Relaxed structures from a DFT study of the aqueous cleavage of the Si-O bond of SiH(OSiH3)2-OSiH3 (a cluster model of hydrogen silsesquioxane) by water; 3 further explicit waters

They can include metastable forms and fragments. Learned potentials proposed many of the starting structures.

The reactants' complex (18 H, 7 O and 4 Si atoms, singlet), relaxed in B3LYP-D4 in a continuum of water:
29
pbc="F F F"
Si -2.746 -0.199 -0.739
O -1.307 0.58 -1.011
Si -0.085 0.668 -2.097
O 0.965 1.782 -1.562
Si 2.501 2.162 -1.099
O 0.63 -0.777 -2.262
Si 1.23 -2.202 -1.693
O 1.388 -0.204 1.137
O -1.986 0.155 3.025
O -0.459 -1.951 2.137
O -0.408 1.857 1.515
H -3.484 -0.329 -2.019
H -2.481 -1.543 -0.178
H -3.52 0.616 0.219
H -0.616 1.079 -3.401
H 2.483 2.665 0.292
H 3.378 0.974 -1.205
H 3 3.228 -2
H 2.598 -2.004 -1.165
H 0.343 -2.743 -0.639
H 1.275 -3.147 -2.834
H 0.262 -1.395 1.747
H 2.199 -0.108 1.657
H -1.872 0.219 3.985
H -1.013 1.344 2.104
H -1.491 -0.661 2.76
H -0.873 -2.387 1.376
H 0.857 0.607 1.328
H -0.768 1.713 0.622

The products' complex (18 H, 7 O and 4 Si atoms, singlet), relaxed in B3LYP-D4 in a continuum of water:
29
pbc="F F F"
Si -0.92 2.573 -1.917
O -0.421 2.446 -0.358
Si -0.06 1.78 1.074
O 1.252 0.825 0.958
Si 2.793 0.521 0.472
O -0.336 -1.804 -0.988
Si 0.527 -1.282 -2.297
O -2.635 -0.684 -0.298
O -0.914 -1.153 3.165
O -1.339 0.879 1.552
O 0.586 -2.636 1.458
H -1.842 3.729 -2.023
H -1.625 1.337 -2.333
H 0.256 2.793 -2.79
H 0.214 2.867 2.028
H 2.868 -0.868 -0.035
H 3.705 0.674 1.631
H 3.188 1.466 -0.6
H 1.036 0.098 -2.1
H 1.672 -2.208 -2.446
H -0.309 -1.301 -3.524
H -3.014 -0.15 -1.013
H -1.221 -1.381 -0.78
H -2.276 -0.033 0.35
H -0.348 -1.737 2.595
H -0.365 -0.934 3.934
H -1.181 0.144 2.221
H 0.421 -3.59 1.512
H 0.285 -2.373 0.555

An intermediate (18 H, 7 O and 4 Si atoms, singlet), relaxed in B3LYP-D4 in a continuum of water:
29
pbc="F F F"
Si 0.72 2.469 2.736
O 0.345 1.705 1.346
Si -0.459 0.3 0.745
O -1.572 1.128 -0.164
Si -1.742 2.726 -0.535
O 0.874 -0.255 -0.112
Si 2.365 0.478 -0.227
O -0.229 -3.646 0.609
O -1.459 -1.299 0.135
O 0.846 -2.567 -1.695
O -1.628 -1.676 -2.524
H 2.103 3.003 2.647
H 0.64 1.542 3.896
H -0.207 3.604 2.98
H -0.748 -0.275 2.071
H -2.031 3.538 0.671
H -0.531 3.258 -1.207
H -2.891 2.824 -1.467
H 3.025 0.587 1.094
H 3.168 -0.422 -1.09
H 2.28 1.807 -0.871
H -1.069 -2.175 0.409
H 0.252 -3.537 -0.242
H -0.789 -4.429 0.49
H -1.607 -1.368 -0.85
H 1.703 -2.685 -2.131
H 0.923 -1.741 -1.163
H -1.571 -0.861 -3.046
H -0.711 -2.034 -2.505

An intermediate (18 H, 7 O and 4 Si atoms, singlet), relaxed in B3LYP-D4 in a continuum of water:
29
pbc="F F F"
Si 0.464 2.316 -1.533
O 0.14 0.78 -0.987
Si 0.659 0.104 0.477
O 1.166 1.697 1.063
Si 2.463 2.39 1.757
O 0.174 -1.554 -0.088
Si 1.249 -2.725 -0.532
O -2.161 -0.085 -2.26
O -0.497 -0.023 1.706
O -3.032 -0.958 1.656
O -2.254 -1.995 -0.549
H -0.264 3.363 -0.779
H -0.029 2.333 -2.933
H 1.916 2.609 -1.549
H 2.056 -0.402 0.594
H 2.314 2.452 3.237
H 3.715 1.642 1.456
H 2.614 3.779 1.252
H 2.055 -3.196 0.623
H 0.459 -3.861 -1.066
H 2.178 -2.241 -1.586
H -2.712 -1.646 0.299
H -1.292 0.198 -1.885
H -0.497 0.771 2.262
H -1.975 -0.363 -3.17
H -2.109 -0.614 1.784
H -3.175 -1.6 2.37
H -2.393 -1.299 -1.281
H -1.233 -1.872 -0.337

A reactant or product on its own (8 H, 3 O and 3 Si atoms, singlet), relaxed in B3LYP-D4 in a continuum of water:
14
pbc="F F F"
O 1.634 -1.675 1.259
Si 0.121 -1.259 0.788
O -0.3 0.163 1.46
Si -0.992 1.653 1.316
O 0.004 -1.135 -0.832
Si 0.309 -0.33 -2.237
H 2.375 -1.065 1.115
H -0.752 -2.34 1.252
H -1.874 1.685 0.124
H -1.784 1.919 2.538
H 0.073 2.673 1.174
H 1.628 -0.749 -2.769
H -0.758 -0.67 -3.205
H 0.317 1.131 -1.982
